Relaxed structures: Fm-3m SrF2(110) on P-4m2 Ga2AsP(100) [zincblende (110)]

1 cell of SrF2(110) on 1 of Ga2AsP(100), with [1-10] along [010]; the film is strained by −3.7% and −4.2% in the plane and +3.5% along its normal. The learned potential PET-MAD placed the film on the substrate, for up to three pairs of terminations. DFT then relaxed up to 6 Å on each side of the interface, with the rest of the substrate held and the rest of the film rigid, and the same atoms of each slab alone.

The interface (6 As, 18 F, 12 Ga, 6 P and 9 Sr atoms), relaxed in r2SCAN+rVV10:
51
Lattice="3.9122 0 0 0 5.5611 0 0 0 56" pbc="T T F"
As 0 0.17 7.41
Ga 1.956 4.547 8.145
Ga 0.007 1.435 9.532
P 1.962 2.784 9.679
As 0.004 0.038 11.571
Ga 1.96 4.15 11.629
Ga 0 1.439 13.557
P 1.956 2.781 13.557
As 0 0 15.513
Ga 1.956 4.122 15.513
Ga 0 1.439 17.469
P 1.956 2.781 17.469
As 0 0 19.425
Ga 1.956 4.122 19.425
Ga 0 1.439 21.381
P 1.956 2.781 21.381
As 0 0 23.337
Ga 1.956 4.122 23.337
Ga 3.91 1.431 25.31
P 1.954 2.777 25.279
Ga 1.952 4.112 27.231
As 3.908 5.555 27.293
Ga 3.907 1.67 29.062
P 1.951 2.904 29.237
F 3.907 0.773 30.882
Sr 1.95 4.935 31.525
F 3.906 3.711 31.906
F 1.948 0.802 33.562
Sr 3.904 2.261 33.738
F 1.949 3.661 33.821
F 3.904 0.897 35.813
Sr 1.947 5.025 35.827
F 3.904 3.59 35.86
F 1.947 0.817 37.944
Sr 3.903 2.251 37.944
F 1.947 3.683 37.944
F 3.903 0.902 40.057
F 3.903 3.598 40.058
Sr 1.946 5.031 40.057
F 1.947 0.817 42.171
Sr 3.903 2.251 42.171
F 1.947 3.683 42.171
F 3.903 0.907 44.292
F 3.903 3.592 44.293
Sr 1.946 5.031 44.265
F 1.947 0.814 46.377
F 1.947 3.686 46.376
Sr 3.902 2.25 46.453
Sr 1.948 5.029 48.377
F 3.904 0.841 48.508
F 3.905 3.654 48.514

The strained slab of Fm-3m SrF2(110) alone (18 F and 9 Sr atoms), relaxed in r2SCAN+rVV10:
27
Lattice="3.9122 0 0 0 5.5611 0 0 0 30.24" pbc="T T F"
F 3.898 0.859 6.665
F 3.899 3.671 6.663
Sr 1.943 5.046 6.799
Sr 3.896 2.267 8.721
F 1.941 0.832 8.799
F 1.941 3.703 8.8
F 3.899 0.924 10.886
F 3.898 3.608 10.886
Sr 1.942 5.048 10.912
F 1.942 0.834 13.007
Sr 3.898 2.268 13.006
F 1.942 3.7 13.006
F 3.898 0.919 15.12
F 3.898 3.615 15.12
Sr 1.942 5.048 15.12
F 1.942 0.834 17.234
Sr 3.898 2.268 17.233
F 1.942 3.7 17.233
Sr 1.941 5.048 19.328
F 3.898 0.924 19.355
F 3.898 3.609 19.356
F 1.942 0.831 21.439
F 1.942 3.703 21.439
Sr 3.897 2.267 21.515
Sr 1.943 5.046 23.44
F 3.9 0.858 23.57
F 3.9 3.671 23.577

The interface (6 As, 18 F, 12 Ga, 6 P and 9 Sr atoms), relaxed in r2SCAN+rVV10:
51
Lattice="3.9122 0 0 0 5.5611 0 0 0 56" pbc="T T F"
P 1.956 2.947 7.358
Ga 3.911 1.808 7.899
Ga 1.962 4.116 9.426
As 0.005 5.553 9.47
Ga 0.002 1.444 11.441
P 1.958 2.796 11.427
As 0 0 13.388
Ga 1.956 4.122 13.388
Ga 0 1.439 15.344
P 1.956 2.781 15.344
As 0 0 17.3
Ga 1.956 4.122 17.3
Ga 0 1.439 19.256
P 1.956 2.781 19.256
As 0 0 21.212
Ga 1.956 4.122 21.212
Ga 0 1.439 23.168
P 1.956 2.781 23.168
As 0 0.012 25.138
Ga 1.956 4.13 25.116
Ga 0 1.425 27.128
P 1.956 2.775 27.072
Ga 1.957 4.37 28.798
As 0.001 0.126 29.184
F 1.958 3.384 30.57
Sr 0.002 2.205 31.496
F 1.958 0.984 31.959
F 0.002 3.665 33.552
Sr 1.958 5.137 33.806
F 0.002 0.962 33.88
F 1.959 0.903 35.912
Sr 0.003 2.337 35.865
F 1.959 3.767 35.859
F 0.003 0.994 37.986
F 0.003 3.69 37.987
Sr 1.959 5.123 37.987
F 1.959 0.909 40.1
Sr 0.003 2.342 40.1
F 1.959 3.775 40.1
F 0.003 0.994 42.213
F 0.003 3.69 42.214
Sr 1.959 5.123 42.214
F 1.959 0.903 44.336
Sr 0.002 2.342 44.308
F 1.959 3.779 44.335
F 0.003 0.997 46.419
F 0.003 3.686 46.419
Sr 1.958 5.122 46.495
Sr 0.004 2.34 48.42
F 1.961 0.965 48.557
F 1.961 3.714 48.55
